Relaxed surfaces of Mg2V2O7 (P-3)

Miller indices refer to the conventional cell with roughly a = 5.0 Å, c = 11.2 Å. A slab's termination, or an adsorbate's site, needn't be the most stable one. Unless it was free, the lattice is the bulk crystal's, which may come from another functional.

A (0001) slab (4 Mg, 14 O and 4 V atoms), relaxed in r2SCAN+rVV10 with the first 10 atoms held:
22
Lattice="5.0764 0 0 -2.5382 4.3963 0 0 0 25.697" pbc="T T F"
V 0 0 10.97
O 3.511 0.148 11.716
O 0.911 1.282 11.716
O 3.193 2.967 11.716
Mg 0 2.931 12.628
Mg 2.538 1.465 13.069
O -0.655 1.43 13.981
O 1.628 3.114 13.981
O -0.973 4.249 13.981
V 0 0 14.727
O 0 2.931 7.393
V 0 2.931 8.966
O -0.667 1.413 9.615
O 1.648 3.112 9.615
O -0.981 4.267 9.615
Mg 2.538 1.465 10.198
Mg 0 2.931 15.499
O 3.52 0.129 16.082
O 0.89 1.284 16.082
O 3.205 2.984 16.082
V 2.538 1.465 16.731
O 2.538 1.465 18.304

A (01-13) slab (16 Mg, 56 O and 16 V atoms), relaxed in r2SCAN+rVV10 with the first 36 atoms held:
88
Lattice="5.0764 0 0 -2.5382 16.9726 0 0 0 25.4826" pbc="T T F"
O -1.566 12.729 10.761
O 1.883 16.574 10.962
O 0.568 3.164 11.116
Mg 2.538 14.556 11.068
V 0 8.803 11.186
V 0 1.183 11.281
Mg 2.538 3.052 11.301
Mg 2.538 10.504 11.414
V 0 12.374 11.434
V 0 4.753 11.529
O -0.568 10.392 11.599
Mg 0 15.973 11.647
O 0.655 13.955 11.754
O 1.566 0.827 11.954
O 3.498 4.525 12.219
O 0 7.774 12.457
O 1.527 11.684 12.645
O 4.166 1.709 12.668
O 1.011 5.289 12.837
O -1.628 15.264 12.814
O 2.538 9.199 13.026
O -0.96 12.448 13.264
O 0.973 16.145 13.528
O 1.883 3.018 13.729
Mg 2.538 1 13.835
O 3.106 6.58 13.883
V 2.538 4.599 14.048
V 2.538 12.219 13.953
Mg 0 6.469 14.068
Mg 0 13.92 14.181
V 2.538 15.79 14.201
V 2.538 8.17 14.296
Mg 0 2.416 14.415
O 1.971 13.809 14.366
O 0.655 0.398 14.521
O 4.104 4.244 14.721
O -0.875 15.519 7.384
O 3.686 5.22 7.608
O 2.229 2.82 7.652
O 3.124 8.095 7.682
O 0.899 9.571 7.818
O 1.164 5.918 7.912
O 3.539 0.316 7.986
O -0.683 12.991 8.13
V 2.251 4.669 8.19
Mg -0.534 6.693 8.522
Mg -0.123 11.05 8.52
V -0.147 14.592 8.513
V 2.312 9.145 8.619
Mg -2.423 16.36 8.582
V 2.622 1.522 8.688
O 3.092 10.731 8.765
O 1.648 14.501 8.82
Mg 2.564 12.643 8.957
O 1.109 0.927 9.349
O 2.412 4.454 9.837
O -0.986 8.289 9.942
O -0.941 15.211 9.944
O 0.929 11.909 10.022
O 3.594 1.925 10.085
O -0.098 5.811 10.306
O 1.601 9.044 10.388
O 0.937 7.928 15.095
O 2.636 11.161 15.176
O -1.056 15.048 15.398
O 3.48 1.761 15.539
O 1.609 5.063 15.461
O 3.524 8.683 15.54
O 0.126 12.519 15.646
O 1.429 16.045 16.134
Mg -0.026 4.329 16.525
O 0.89 2.471 16.663
O -0.554 6.241 16.718
V -0.084 15.451 16.794
Mg 4.961 0.613 16.901
V 0.227 7.828 16.864
V 2.685 2.381 16.97
Mg 2.661 5.923 16.962
Mg 3.072 10.28 16.96
V 0.287 12.304 17.293
O 3.221 3.981 17.352
O -1.001 16.656 17.496
O 1.374 11.054 17.571
O 1.639 7.401 17.665
O -0.586 8.878 17.8
O 0.309 14.153 17.83
O -1.148 11.752 17.875
O 3.413 1.454 18.098
